Relaxed point defects in BaGe2O5 (Cmce)

Each is one defect in a periodic cell, named by the atoms that it adds and removes. Nearby atoms may have rearranged, and its site needn't be the most stable one. Unless it was free, the lattice is the bulk crystal's, which may come from another functional.

One interstitial Ge atom (Ba12Ge25O60, charge +4), loosely relaxed in r2SCAN:
97
Lattice="-8.319 -4.937 0 8.319 -4.937 0 0 0 14.3577" pbc="T T T"
O 6.931 -5.449 0.872
Ba 0.06 -8.145 1.082
O 4.514 -5.676 1.178
Ba -2.816 -3.387 1.156
O -4.123 -5.824 1.331
Ba 2.882 -3.394 1.34
O -1.398 -5.818 1.373
O 1.462 -5.827 1.401
O 1.357 -0.942 1.433
O 2.735 -8.195 1.485
O 0.02 -3.244 1.509
O -2.658 -8.235 1.551
Ge -5.515 -4.972 2.073
Ge 0.006 -4.966 2.089
Ge 5.89 -5.016 2.323
Ge -2.787 -6.616 2.633
Ge 2.582 -6.718 2.748
Ge 0.131 -1.728 2.672
O -1.708 -1.936 3.08
O 8.128 -4.927 3.312
O 2.684 -5.022 3.445
O -2.835 -4.925 3.399
O -4.253 -7.291 3.582
O 4.078 -7.333 3.577
O 1.212 -7.407 3.654
O -1.489 -7.313 3.72
O -5.684 -4.944 3.802
O -0.08 -4.909 3.828
O 1.276 -2.449 3.801
O 5.304 -4.831 3.938
Ge 5.402 -6.546 4.622
Ge -0.098 -6.569 4.667
Ge 2.751 -1.642 4.658
Ge -2.805 -4.931 5.141
Ge 8.267 -4.907 5.102
Ge 2.721 -4.929 5.195
O -2.752 -3.205 5.654
O -1.441 -0.942 5.733
O -0.073 -8.184 5.784
O 2.751 -3.232 5.791
O -4.238 -5.768 5.86
O 1.295 -5.801 5.878
O 4.114 -5.838 5.902
O -1.398 -5.747 5.915
O 1.356 -0.813 5.857
Ba -2.816 -8.186 6.101
Ba 2.704 -8.244 6.07
Ba -0.005 -3.288 6.16
Ba 5.501 -6.542 8.135
Ba -5.542 -6.524 8.298
Ba -0.001 -6.523 8.319
O -1.435 -8.945 8.454
O 1.442 -8.95 8.496
O -4.192 -4.017 8.532
O 4.149 -3.949 8.504
O 1.349 -4.031 8.568
O -1.368 -3.937 8.613
O -0.034 -1.67 8.626
O -2.776 -6.582 8.656
O 2.808 -6.582 8.656
Ge -0.003 -9.804 9.051
Ge -2.774 -4.883 9.226
Ge 2.803 -4.883 9.244
Ge -2.827 -8.168 9.777
Ge 2.822 -8.166 9.769
Ge 0.058 -3.234 9.764
O 5.37 -4.973 10.366
O -5.599 -4.899 10.563
O -0.081 -4.845 10.618
O 1.397 -7.426 10.71
O -1.401 -7.516 10.796
O -4.143 -2.551 10.849
O 1.33 -2.461 10.829
O 8.168 -4.931 10.866
O 4.158 -2.534 10.854
O -1.438 -2.386 10.948
O -2.773 -4.957 10.969
O 2.738 -4.878 10.995
Ge 6.495 -5.593 11.499
Ge 0.071 -8.113 11.696
Ge 2.724 -3.227 11.764
Ge -2.855 -3.396 11.853
Ge -5.581 -4.935 12.3
Ge -0.034 -4.906 12.354
O 1.269 -9.014 12.94
O -0.019 -6.634 12.908
O 5.601 -6.525 12.925
O 6.834 -4.355 12.87
O 2.77 -1.681 12.934
Ba 2.767 -6.518 13.123
O -4.173 -4.089 13.061
O -1.469 -4.057 13.058
O 1.416 -4.094 13.051
Ba -2.811 -6.651 13.177
O 4.126 -4.065 13.363
Ba 0.206 -1.789 13.521
Ge 5.483 -5.006 14.054

One interstitial Ge atom (Ba12Ge25O60, charge +2), loosely relaxed in r2SCAN:
97
Lattice="-8.319 -4.937 0 8.319 -4.937 0 0 0 14.3577" pbc="T T T"
Ba 0.016 -8.231 1.299
Ba -2.79 -3.347 1.296
Ba 2.769 -3.317 1.341
O 4.093 -5.856 1.419
O -4.112 -5.817 1.382
O -1.432 -5.815 1.374
O 1.422 -5.835 1.372
O -1.313 -0.925 1.449
O 1.358 -0.887 1.415
O -2.76 -8.163 1.533
O 2.76 -8.204 1.474
O 0.004 -3.264 1.509
Ge -5.532 -4.96 2.082
Ge 0.001 -4.977 2.069
Ge 5.554 -4.967 2.089
Ge -2.771 -6.6 2.668
Ge 2.762 -6.63 2.657
Ge -0.003 -1.691 2.716
O 2.766 -4.965 3.46
O -2.777 -4.945 3.466
O -0.004 -0.014 3.471
O 1.372 -7.356 3.633
O 4.159 -7.366 3.634
O -4.168 -7.337 3.645
O -1.38 -7.337 3.647
O -1.395 -2.434 3.669
O 1.386 -2.42 3.669
O -5.553 -4.952 3.823
O 0.002 -4.951 3.811
O 5.541 -4.956 3.823
Ge -0.002 -6.597 4.633
Ge -2.787 -1.679 4.62
Ge 2.774 -1.662 4.642
Ge -2.779 -4.941 5.211
Ge 2.763 -4.936 5.201
Ge 8.313 -4.932 5.211
O -0.003 -8.168 5.798
O -2.786 -3.24 5.799
O 2.768 -3.238 5.797
O -4.205 -5.799 5.897
O -1.349 -5.789 5.897
O 1.34 -5.799 5.891
O 4.188 -5.809 5.873
O -1.43 -0.865 5.886
O 1.418 -0.858 5.901
Ba -2.777 -8.221 6.016
Ba 2.758 -8.231 6.005
Ba 0.002 -3.289 6.028
Ba 5.495 -6.548 8.127
Ba -5.534 -6.522 8.289
Ba -0.006 -6.498 8.297
O -1.44 -8.924 8.421
O 1.451 -8.929 8.436
O -4.204 -3.996 8.536
O 4.147 -3.951 8.465
O -2.78 -6.557 8.624
O 2.79 -6.566 8.637
O -1.364 -3.951 8.558
O 1.343 -4.01 8.554
O -0.019 -1.661 8.57
Ge 0.005 -9.79 8.971
Ge -2.776 -4.859 9.207
Ge 2.797 -4.866 9.227
Ge -2.853 -8.138 9.75
Ge 0.045 -3.222 9.748
Ge 2.776 -8.149 9.755
O 5.352 -4.946 10.357
O -5.645 -4.875 10.554
O -0.135 -4.841 10.596
O 1.325 -7.434 10.688
O -1.456 -7.482 10.768
O 8.19 -4.926 10.772
O -4.221 -2.521 10.848
O 4.099 -2.502 10.773
O -1.452 -2.397 10.802
O 1.291 -2.472 10.858
O -2.822 -4.908 10.955
O 2.674 -4.877 10.967
Ge 6.548 -5.615 11.389
Ge -0.01 -8.122 11.698
Ge -2.904 -3.333 11.839
Ge 2.727 -3.233 11.784
Ge -5.633 -4.896 12.295
Ge -0.084 -4.885 12.335
O 6.939 -4.346 12.736
O 5.626 -6.533 12.769
O 1.233 -8.976 12.941
O -0.089 -6.617 12.89
O 2.712 -1.626 12.93
O -1.515 -4.016 13.033
O -4.207 -4.057 13.054
O 1.334 -4.082 13.063
O 3.936 -3.931 13.132
Ba -2.855 -6.54 13.194
Ba 2.686 -6.52 13.164
Ba 0.14 -1.76 13.597
Ge 5.372 -4.816 13.814

One interstitial Ge atom (Ba12Ge25O60, charge +3, atomic moments summing to 0.9 μB), loosely relaxed in r2SCAN:
97
Lattice="-8.319 -4.937 0 8.319 -4.937 0 0 0 14.3577" pbc="T T T"
Ba 0.037 -8.229 1.232
O 4.278 -5.709 1.207
Ba -2.763 -3.325 1.268
Ba 2.787 -3.296 1.335
O -4.09 -5.798 1.361
O -1.405 -5.803 1.351
O 1.457 -5.836 1.368
O -1.298 -0.866 1.408
O 1.378 -0.866 1.407
O -2.72 -8.178 1.463
O 2.777 -8.178 1.451
O 0.026 -3.253 1.498
Ge 0.019 -4.967 2.059
Ge -5.508 -4.943 2.071
Ge 5.636 -4.914 2.159
Ge -2.753 -6.57 2.635
Ge 2.702 -6.668 2.661
Ge 0.03 -1.68 2.7
O 2.812 -4.992 3.407
O -2.759 -4.927 3.445
O 4.2 -7.314 3.512
O -0.013 -0.011 3.461
O 1.358 -7.387 3.64
O -4.147 -7.329 3.601
O -1.382 -7.339 3.606
O -1.39 -2.407 3.624
O 1.402 -2.418 3.657
O 0.028 -4.962 3.799
O -5.534 -4.941 3.811
O 5.542 -4.927 3.872
Ge -0.018 -6.609 4.626
Ge -2.777 -1.686 4.613
Ge 2.795 -1.663 4.623
Ge 2.77 -4.952 5.162
Ge -2.779 -4.95 5.188
Ge -0.006 -0.004 5.206
O -0.018 -8.175 5.79
O 4.181 -5.845 5.841
O 2.785 -3.255 5.757
O -2.799 -3.244 5.761
O -4.2 -5.814 5.879
O -1.35 -5.797 5.88
O 1.349 -5.812 5.862
O -1.424 -0.887 5.883
O 1.425 -0.867 5.885
Ba -2.778 -8.22 6.046
Ba -5.573 -3.311 6.024
Ba 0.011 -3.306 6.021
Ba 5.488 -6.539 8.129
Ba -5.556 -6.521 8.282
Ba -0.016 -6.496 8.278
O -1.449 -8.921 8.461
O 1.424 -8.936 8.466
O -4.219 -4.005 8.54
O 4.134 -3.952 8.491
O -2.79 -6.567 8.649
O 2.781 -6.573 8.647
O 1.327 -4.019 8.558
O -1.385 -3.935 8.59
O -0.047 -1.66 8.609
Ge -0.015 -9.797 9.026
Ge -2.793 -4.866 9.219
Ge 2.778 -4.873 9.236
Ge 0.039 -3.226 9.749
Ge 2.774 -8.156 9.757
Ge -2.862 -8.149 9.77
O 5.347 -4.957 10.383
O -5.657 -4.88 10.564
O -0.139 -4.834 10.614
O 1.329 -7.429 10.696
O -1.471 -7.501 10.819
O 8.152 -4.921 10.837
O -4.212 -2.527 10.847
O 1.291 -2.465 10.844
O 4.105 -2.517 10.822
O -1.47 -2.382 10.902
O -2.825 -4.921 10.966
O 2.679 -4.877 10.982
Ge 6.513 -5.608 11.448
Ge 0.002 -8.106 11.708
Ge 2.7 -3.232 11.785
Ge -2.923 -3.356 11.857
Ge -5.644 -4.913 12.303
Ge -0.099 -4.881 12.353
O 6.858 -4.372 12.84
O 1.213 -8.985 12.945
O -0.088 -6.614 12.907
O 5.549 -6.503 12.86
O 2.705 -1.648 12.939
Ba 2.658 -6.538 13.141
O -4.228 -4.063 13.061
O 1.33 -4.071 13.06
O -1.535 -4.019 13.05
Ba -2.858 -6.564 13.199
O 3.935 -3.98 13.205
Ba 0.134 -1.747 13.601
Ge 5.308 -4.886 13.861

O in place of one Ba atom (Ba11Ge24O61, charge -2), loosely relaxed in r2SCAN:
96
Lattice="-8.319 -4.937 0 8.319 -4.937 0 0 0 14.3577" pbc="T T T"
Ba 2.784 -3.307 1.135
O 4.254 -5.737 1.236
Ba -2.679 -3.369 1.159
O -4.142 -5.782 1.295
O 1.556 -5.789 1.284
O -5.414 -3.237 1.296
O -1.311 -0.999 1.317
O 1.375 -0.973 1.329
O -2.758 -8.149 1.425
O -1.437 -5.846 1.415
O 0.047 -3.375 1.478
Ge -5.609 -4.892 1.958
Ge 5.716 -4.895 1.979
Ge 0.075 -5.134 2.065
Ge 2.978 -6.562 2.397
Ge -2.844 -6.597 2.583
Ge 0.019 -1.711 2.579
O 0.534 -7.359 3.212
O 2.787 -4.943 3.322
O -2.878 -4.92 3.4
O -3.998 -2.389 3.417
O -0.033 -0.055 3.39
O 4.023 -2.42 3.476
O 1.933 -7.414 3.637
O 1.333 -2.457 3.631
O -1.332 -2.429 3.642
O -5.604 -4.96 3.717
O 5.574 -4.938 3.727
O -0.089 -4.938 3.816
O -1.786 -7.237 3.921
Ge -2.753 -1.672 4.521
Ge 2.724 -1.68 4.516
Ge -0.256 -6.572 4.672
Ge -2.827 -4.962 5.134
Ge 2.693 -5.006 5.056
Ge 8.27 -4.956 5.12
O -2.829 -3.253 5.728
O 2.719 -3.31 5.706
O -0.052 -8.196 5.76
O -4.248 -5.853 5.808
O 1.277 -5.87 5.789
O 4.132 -5.855 5.754
O 1.387 -0.863 5.836
O 6.843 -5.807 5.853
O -1.406 -5.721 5.976
Ba 5.439 -3.368 6.028
Ba -5.576 -3.338 6.032
Ba -0.028 -3.283 5.985
Ba -0.021 -6.575 8.329
Ba 5.529 -6.581 8.283
Ba 2.752 -1.643 8.288
O -1.451 -9.01 8.461
O 1.414 -9.007 8.465
O -4.207 -4.07 8.463
O -1.365 -4.051 8.491
O 1.329 -4.075 8.468
O 4.174 -4.069 8.476
O -2.795 -6.628 8.58
O 2.764 -6.629 8.572
O -0.017 -1.689 8.571
Ge -0.019 -9.855 9.159
Ge -2.787 -4.925 9.179
Ge 2.753 -4.926 9.175
Ge 2.767 -8.208 9.75
Ge -2.78 -8.204 9.756
Ge -0.01 -3.251 9.757
O -5.523 -4.946 10.518
O 0.003 -4.914 10.541
O 5.526 -4.944 10.524
O -1.367 -7.485 10.696
O 1.375 -7.479 10.706
O -4.15 -2.552 10.715
O -1.391 -2.527 10.741
O 1.409 -2.534 10.701
O 4.153 -2.543 10.726
O -2.757 -4.943 10.92
O 2.763 -4.943 10.917
O 0.001 -0.003 10.895
Ge 0.001 -8.223 11.736
Ge -2.768 -3.281 11.737
Ge 2.773 -3.276 11.731
Ge -5.512 -4.952 12.268
Ge 5.527 -4.95 12.273
Ge 0.005 -4.914 12.288
O 0.003 -6.619 12.842
O -1.365 -9.024 12.935
O 1.375 -9.029 12.925
O -2.786 -1.706 12.881
O 2.796 -1.705 12.881
O -4.097 -4.088 12.969
O -1.417 -4.065 12.991
O 4.114 -4.079 12.972
O 1.424 -4.046 12.974
Ba 2.71 -6.64 13.277
Ba 0.013 -1.544 13.317
Ba -2.68 -6.64 13.361

O in place of one Ba atom (Ba11Ge24O61, charge -4), loosely relaxed in r2SCAN:
96
Lattice="-8.319 -4.937 0 8.319 -4.937 0 0 0 14.3577" pbc="T T T"
Ba -2.812 -3.36 1.207
Ba 2.771 -3.362 1.16
O -4.078 -5.913 1.404
O -1.473 -5.877 1.363
O 1.468 -5.82 1.399
O 4.154 -5.808 1.421
O -1.388 -1.039 1.415
O -0.074 -3.386 1.532
O 5.522 -3.286 1.47
O 2.845 -8.102 1.565
O 1.259 -1.248 1.564
Ge -5.681 -4.985 1.748
Ge -0.028 -5.1 2.034
Ge 5.625 -4.956 2.059
Ge -2.798 -6.657 2.611
Ge 2.746 -6.656 2.681
Ge -0.043 -1.775 2.714
O -2.78 -4.976 3.445
O 2.759 -4.979 3.479
O -0.092 -0.083 3.473
O -5.613 -5.019 3.585
O 4.129 -2.466 3.641
O -1.494 -7.366 3.731
O 4.141 -7.357 3.719
O -1.427 -2.483 3.72
O 1.417 -7.359 3.771
O -0.029 -5.031 3.789
O 5.538 -4.973 3.816
O 1.271 -2.524 3.822
Ge 2.731 -1.648 4.514
Ge -0.045 -6.658 4.602
Ge -2.8 -1.671 4.647
Ge -2.786 -4.943 5.175
Ge 2.739 -4.941 5.22
Ge -0.036 -0.024 5.193
O -0.046 -8.196 5.814
O -4.249 -5.776 5.822
O -2.801 -3.261 5.837
O 2.77 -3.243 5.816
O -6.892 -5.759 5.874
O -1.372 -5.791 5.903
O 1.311 -5.78 5.929
O 4.179 -5.797 5.909
O -1.458 -0.878 5.924
Ba -5.571 -3.32 5.989
Ba -0.011 -3.308 6.049
Ba 5.492 -3.291 5.992
Ba 5.505 -6.573 8.332
Ba -5.564 -6.541 8.349
Ba -0.008 -6.545 8.29
O -1.448 -8.973 8.432
O 4.18 -4.072 8.427
O -2.798 -6.588 8.539
O -6.874 -4.121 8.461
O -1.372 -4.063 8.474
O 1.331 -4.044 8.465
O -0.036 -1.673 8.538
O 2.787 -6.613 8.555
O -4.222 -4.064 8.552
Ge -0.023 -9.837 9.138
Ge -2.779 -4.914 9.224
Ge 2.754 -4.916 9.157
Ge -2.802 -8.187 9.695
Ge -0.039 -3.21 9.745
Ge 2.748 -8.194 9.835
O 1.243 -7.37 10.487
O 5.488 -4.9 10.505
O -0.035 -4.846 10.547
O 4.105 -2.533 10.601
O -1.451 -7.399 10.661
O -5.547 -4.842 10.74
O -1.469 -2.48 10.655
O 1.35 -2.489 10.689
O 4.129 -7.394 10.756
O -0.104 -9.806 10.862
O 2.72 -4.898 10.902
O -2.753 -4.888 10.961
Ge -0.046 -8.096 11.641
Ge 2.755 -3.222 11.689
Ge -2.784 -3.193 11.762
Ge 5.528 -4.886 12.257
Ge -0.015 -4.794 12.296
Ge -5.549 -4.834 12.568
O 1.274 -8.695 12.724
O -0.064 -6.494 12.794
O 2.852 -1.748 12.764
O -1.401 -8.917 12.91
O 5.562 -6.549 12.893
O 4.102 -4.051 12.951
O 1.431 -4.002 12.996
O -4.007 -3.932 13.004
O -1.393 -3.904 13.003
Ba -2.737 -6.58 13.342
Ba 2.671 -6.593 13.422
Ba 0.09 -1.335 13.477
O -5.944 -4.963 14.327

O in place of one Ba atom (Ba11Ge24O61, charge -1, atomic moments summing to 0.9 μB), loosely relaxed in r2SCAN:
96
Lattice="-8.319 -4.937 0 8.319 -4.937 0 0 0 14.3577" pbc="T T T"
Ba -2.682 -3.366 1.112
Ba 2.791 -3.309 1.107
O 4.267 -5.732 1.226
O -4.13 -5.784 1.293
O 1.544 -5.832 1.287
O -5.423 -3.231 1.296
O -1.296 -0.978 1.321
O 1.374 -0.961 1.334
O -2.752 -8.141 1.422
O -1.432 -5.856 1.386
O 0.047 -3.352 1.459
Ge -5.59 -4.902 1.943
Ge 0.061 -5.093 1.99
Ge 5.729 -4.88 1.98
Ge 3.018 -6.563 2.339
Ge -2.83 -6.603 2.574
Ge 0.016 -1.671 2.572
O 0.594 -7.445 3.236
O 2.744 -5.023 3.338
O -2.838 -4.926 3.39
O 8.281 -4.949 3.408
O -4.037 -2.401 3.429
O 4.02 -2.399 3.473
O 1.881 -7.474 3.616
O -1.339 -2.419 3.624
O 1.319 -2.43 3.633
O -5.604 -4.921 3.708
O 5.544 -4.946 3.723
O -0.024 -5.055 3.756
O -1.741 -7.286 3.882
Ge -2.765 -1.675 4.519
Ge 2.718 -1.656 4.516
Ge -0.301 -6.583 4.733
Ge 2.695 -5.01 5.081
Ge 8.263 -4.957 5.143
Ge -2.855 -4.942 5.126
O 2.712 -3.314 5.697
O -2.841 -3.243 5.721
O -0.056 -8.186 5.766
O 1.271 -5.907 5.773
O 4.13 -5.859 5.766
O -4.263 -5.846 5.796
O 1.39 -0.851 5.839
O 6.838 -5.812 5.852
O -1.429 -5.713 5.959
Ba -0.029 -3.295 6.01
Ba 5.426 -3.367 6.054
Ba -5.575 -3.327 6.133
Ba 5.534 -6.576 8.322
Ba 2.753 -1.647 8.328
Ba -0.021 -6.563 8.375
O -1.446 -9.006 8.463
O 1.414 -9.005 8.472
O -4.206 -4.068 8.467
O -1.361 -4.052 8.483
O 1.332 -4.073 8.463
O 4.177 -4.07 8.473
O -2.791 -6.626 8.579
O 2.765 -6.629 8.577
O -0.014 -1.688 8.569
Ge -0.019 -9.857 9.164
Ge -2.781 -4.921 9.176
Ge 2.755 -4.923 9.173
Ge -2.779 -8.199 9.761
Ge 2.769 -8.204 9.764
Ge -0.01 -3.248 9.758
O -5.525 -4.941 10.529
O 0.002 -4.908 10.545
O 5.527 -4.937 10.53
O -1.37 -7.482 10.71
O 1.372 -7.477 10.714
O -4.153 -2.544 10.727
O -1.394 -2.523 10.738
O 1.403 -2.53 10.711
O 4.151 -2.538 10.727
O -2.757 -4.936 10.917
O 2.762 -4.936 10.915
O 8.319 -4.936 10.9
Ge -2.766 -3.28 11.739
Ge 2.774 -3.275 11.734
Ge 0.001 -8.224 11.751
Ge -5.511 -4.95 12.278
Ge 0.007 -4.911 12.291
Ge 5.531 -4.947 12.278
O 0.005 -6.614 12.848
O -1.36 -9.023 12.943
O 1.375 -9.024 12.933
O -2.782 -1.705 12.886
O 2.797 -1.705 12.89
O -4.092 -4.085 12.976
O -1.414 -4.057 12.993
O 4.114 -4.076 12.975
O 1.43 -4.047 12.981
Ba 2.711 -6.634 13.222
Ba -2.674 -6.633 13.318
Ba 0.017 -1.538 13.289

O in place of one Ba atom (Ba11Ge24O61, charge -3, atomic moments summing to 0.9 μB), loosely relaxed in r2SCAN:
96
Lattice="-8.319 -4.937 0 8.319 -4.937 0 0 0 14.3577" pbc="T T T"
Ba 2.757 -3.379 1.21
Ba -2.824 -3.339 1.231
O -4.169 -5.853 1.364
O -1.515 -5.852 1.366
O 1.439 -5.82 1.385
O 4.148 -5.802 1.402
O -1.384 -1.007 1.385
O -2.821 -8.194 1.456
O 2.789 -8.11 1.526
O -0.076 -3.37 1.511
O 1.266 -1.21 1.537
Ge -5.721 -4.949 1.834
Ge -0.05 -5.088 2.029
Ge 5.619 -4.938 2.04
Ge -2.82 -6.644 2.605
Ge 2.705 -6.649 2.664
Ge -0.063 -1.75 2.688
O -2.829 -4.973 3.436
O 2.732 -4.976 3.47
O -0.1 -0.071 3.461
O -5.642 -4.994 3.64
O 4.087 -2.441 3.602
O -1.523 -7.356 3.726
O 1.384 -7.36 3.744
O 4.109 -7.351 3.685
O -1.456 -2.47 3.677
O -0.06 -5.024 3.783
O 5.516 -4.964 3.796
O 1.256 -2.501 3.791
Ge 2.708 -1.649 4.534
Ge -0.068 -6.658 4.595
Ge 5.496 -6.604 4.621
Ge 8.271 -4.96 5.184
Ge -2.802 -4.95 5.172
Ge 2.725 -4.944 5.212
O -0.058 -8.195 5.804
O -4.26 -5.79 5.824
O -2.818 -3.259 5.808
O 2.757 -3.244 5.803
O -6.914 -5.769 5.881
O -1.388 -5.789 5.904
O 1.302 -5.784 5.922
O 4.167 -5.8 5.893
O -1.471 -0.882 5.905
Ba -5.587 -3.315 5.985
Ba -0.028 -3.315 6.039
Ba 5.492 -3.295 5.995
Ba 5.524 -6.569 8.322
Ba -5.554 -6.541 8.329
Ba 0 -6.537 8.297
O 4.198 -4.071 8.444
O -1.429 -8.971 8.46
O -6.872 -4.096 8.479
O -4.206 -4.054 8.538
O -1.357 -4.049 8.491
O 1.347 -4.031 8.485
O -2.783 -6.592 8.559
O 2.79 -6.611 8.575
O -0.017 -1.666 8.575
Ge -0.006 -9.833 9.168
Ge -2.77 -4.908 9.217
Ge 2.77 -4.909 9.166
Ge -2.785 -8.185 9.713
Ge 2.764 -8.19 9.814
Ge -0.014 -3.215 9.764
O 5.527 -4.905 10.519
O 1.282 -7.39 10.561
O -0.011 -4.861 10.558
O 4.121 -2.532 10.626
O -1.431 -7.413 10.696
O -5.531 -4.877 10.67
O -1.43 -2.485 10.7
O 1.368 -2.494 10.736
O -4.177 -2.485 10.774
O -0.042 -9.808 10.903
O 2.75 -4.906 10.912
O -2.745 -4.898 10.957
Ge -0.033 -8.108 11.686
Ge 2.783 -3.238 11.706
Ge -2.765 -3.219 11.766
Ge 5.559 -4.896 12.268
Ge 0.007 -4.825 12.305
Ge -5.486 -4.877 12.462
O 1.393 -8.693 12.749
O -0.029 -6.524 12.826
O 2.884 -1.743 12.802
O -1.347 -8.948 12.932
O -2.747 -1.632 12.901
O -4.002 -3.981 13.012
O 1.449 -4.011 13.007
O 4.139 -4.044 12.959
O -1.384 -3.945 13.012
Ba -2.692 -6.6 13.363
Ba 2.729 -6.535 13.387
Ba 0.049 -1.454 13.402
O -6.058 -4.939 14.258

O in place of one Ge atom (Ba12Ge23O61, charge -2), loosely relaxed in r2SCAN:
96
Lattice="-8.319 -4.937 0 8.319 -4.937 0 0 0 14.3577" pbc="T T T"
Ba -0.002 -8.265 1.126
Ba -2.774 -3.326 1.146
Ba 2.768 -3.325 1.147
O -4.121 -5.842 1.321
O -1.429 -5.832 1.306
O 1.424 -5.841 1.315
O 4.114 -5.833 1.312
O -1.345 -0.893 1.312
O 1.337 -0.884 1.303
O -2.773 -8.215 1.412
O 2.769 -8.215 1.412
O -0.003 -3.276 1.419
Ge -5.55 -4.982 2.009
Ge -0.003 -4.983 2.011
Ge 5.542 -4.982 2.01
Ge -2.772 -6.643 2.593
Ge 2.774 -6.642 2.592
Ge 0.002 -1.699 2.596
O -2.761 -4.978 3.384
O 2.774 -4.978 3.385
O 0.007 -0.039 3.396
O -1.362 -7.374 3.534
O 4.184 -7.361 3.547
O 1.416 -2.425 3.532
O -4.157 -7.365 3.577
O 1.388 -7.375 3.563
O -1.389 -2.426 3.562
O -5.536 -4.967 3.75
O 0.007 -4.98 3.752
O 5.552 -4.965 3.75
Ge 0.002 -6.642 4.566
Ge -2.763 -1.687 4.573
Ge 2.768 -1.688 4.573
Ge -2.772 -4.973 5.132
Ge 2.767 -4.973 5.133
Ge -0.003 -0.038 5.148
O -0.005 -8.208 5.721
O -2.759 -3.272 5.713
O 2.758 -3.272 5.714
O -1.355 -5.858 5.807
O -4.205 -5.82 5.819
O 1.35 -5.849 5.816
O 4.203 -5.824 5.81
O -1.434 -0.891 5.82
O 1.428 -0.902 5.808
Ba -5.502 -3.302 6.118
Ba 5.501 -3.304 6.129
Ba -0.002 -3.353 6.171
O 1.723 -8.82 8.412
Ba 0.013 -6.724 8.408
O -1.692 -8.848 8.464
Ba -5.81 -6.424 8.459
O -1.327 -4.238 8.532
O 1.343 -4.222 8.537
O -0.002 -2.043 8.465
Ba -2.52 -1.508 8.465
O -2.915 -6.592 8.637
O 2.932 -6.576 8.634
O 4.112 -3.95 8.555
O -4.083 -3.947 8.559
Ge -2.784 -4.935 9.242
Ge 2.799 -4.924 9.243
O -0.033 -9.31 9.341
Ge 2.828 -8.155 9.734
Ge 0.002 -3.315 9.715
Ge -2.835 -8.149 9.76
O -0.036 -9.735 10.642
O -5.548 -4.878 10.607
O 0.001 -4.931 10.635
O 5.53 -4.875 10.621
O -1.436 -7.403 10.797
O 1.422 -7.411 10.78
O -1.377 -2.557 10.807
O 1.365 -2.55 10.814
O -4.185 -2.508 10.875
O 4.167 -2.5 10.874
O -2.796 -4.919 11.003
O 2.792 -4.912 11.003
Ge -0.002 -8.125 11.686
Ge -2.771 -3.255 11.773
Ge 2.758 -3.251 11.779
Ge -5.53 -4.913 12.337
Ge -0.004 -4.898 12.365
Ge 5.521 -4.914 12.351
O -0.002 -6.616 12.942
O -1.31 -9.038 12.969
O 1.296 -9.04 12.955
O -2.769 -1.676 12.965
O 2.758 -1.671 12.964
O -4.13 -4.07 13.089
O -1.433 -4.057 13.077
O 1.424 -4.058 13.08
O 4.119 -4.063 13.092
Ba -0.006 -1.636 13.14
Ba -2.775 -6.57 13.181
Ba 2.766 -6.577 13.17

O in place of one Ge atom (Ba12Ge23O61, charge -4), loosely relaxed in r2SCAN:
96
Lattice="-8.319 -4.937 0 8.319 -4.937 0 0 0 14.3577" pbc="T T T"
Ba -0.002 -8.257 1.063
Ba -2.765 -3.311 1.102
Ba 2.76 -3.309 1.099
O -4.126 -5.824 1.31
O -1.433 -5.83 1.309
O 1.43 -5.83 1.31
O 4.121 -5.823 1.306
O -1.339 -0.884 1.342
O 1.334 -0.88 1.339
O -2.794 -8.203 1.427
O 2.788 -8.203 1.423
O -0.003 -3.28 1.434
Ge -5.547 -4.968 2.016
Ge -0.001 -4.986 2.007
Ge 5.541 -4.969 2.016
Ge -2.778 -6.646 2.584
Ge 2.775 -6.646 2.582
Ge -0.002 -1.689 2.613
O -2.771 -4.983 3.376
O 2.769 -4.984 3.375
O -4.185 -7.358 3.546
O -1.379 -7.385 3.536
O 1.378 -7.384 3.538
O 4.186 -7.358 3.54
O 1.4 -2.446 3.543
O -0.002 -0.057 3.455
O -1.398 -2.447 3.552
O -0.001 -5.009 3.747
O -5.54 -4.968 3.755
O 5.536 -4.969 3.755
Ge -0.001 -6.681 4.559
Ge -2.762 -1.697 4.572
Ge 2.759 -1.697 4.571
Ge -2.784 -4.992 5.126
Ge 2.78 -4.993 5.125
Ge -0.002 -0.069 5.217
O -0.001 -8.222 5.729
O -2.76 -3.295 5.699
O 2.755 -3.296 5.698
O -1.361 -5.875 5.793
O 1.357 -5.872 5.794
O -4.209 -5.838 5.811
O 4.206 -5.839 5.81
O -1.454 -0.94 5.811
O 1.449 -0.944 5.807
Ba -0.004 -3.427 6.08
Ba -5.485 -3.295 6.194
Ba 5.483 -3.298 6.194
O -0.011 -2.21 8.292
O 0.006 -0.749 8.328
O -1.769 -8.693 8.415
O 1.76 -8.7 8.409
Ba -0.004 -6.843 8.471
Ba -5.858 -6.298 8.524
Ba 5.855 -6.292 8.526
O -1.276 -4.262 8.539
O 1.266 -4.258 8.542
O -3.002 -6.498 8.646
O 2.985 -6.502 8.645
O 4.018 -3.851 8.553
O -4.027 -3.844 8.56
Ge -2.775 -4.87 9.246
Ge 2.766 -4.873 9.243
Ge -2.844 -8.1 9.728
Ge 2.83 -8.107 9.727
Ge -0.006 -3.405 9.762
O -5.475 -4.818 10.644
O 5.428 -4.813 10.64
O -0.011 -4.977 10.694
O -1.451 -7.407 10.838
O 1.425 -7.414 10.824
O -1.376 -2.574 10.752
O 1.359 -2.572 10.76
O -4.167 -7.393 10.871
O 4.142 -7.399 10.882
O -2.763 -4.884 11.005
O 2.733 -4.886 11
O 8.253 -4.965 11.185
Ge -0.007 -8.24 11.635
Ge -2.774 -3.226 11.775
Ge 2.766 -3.23 11.777
Ge -5.542 -4.858 12.373
Ge -0.004 -4.91 12.425
Ge 5.553 -4.856 12.366
O -2.749 -1.645 12.947
O -0.002 -6.609 12.997
O 2.748 -1.644 12.954
Ba -2.778 -6.552 13.125
Ba 2.772 -6.551 13.119
O -4.081 -4.038 13.089
O -1.423 -4.018 13.092
O 1.416 -4.021 13.094
O 4.075 -4.041 13.077
Ba 0.001 -1.559 13.101
O -1.462 -8.927 13.207
O 1.44 -8.936 13.174
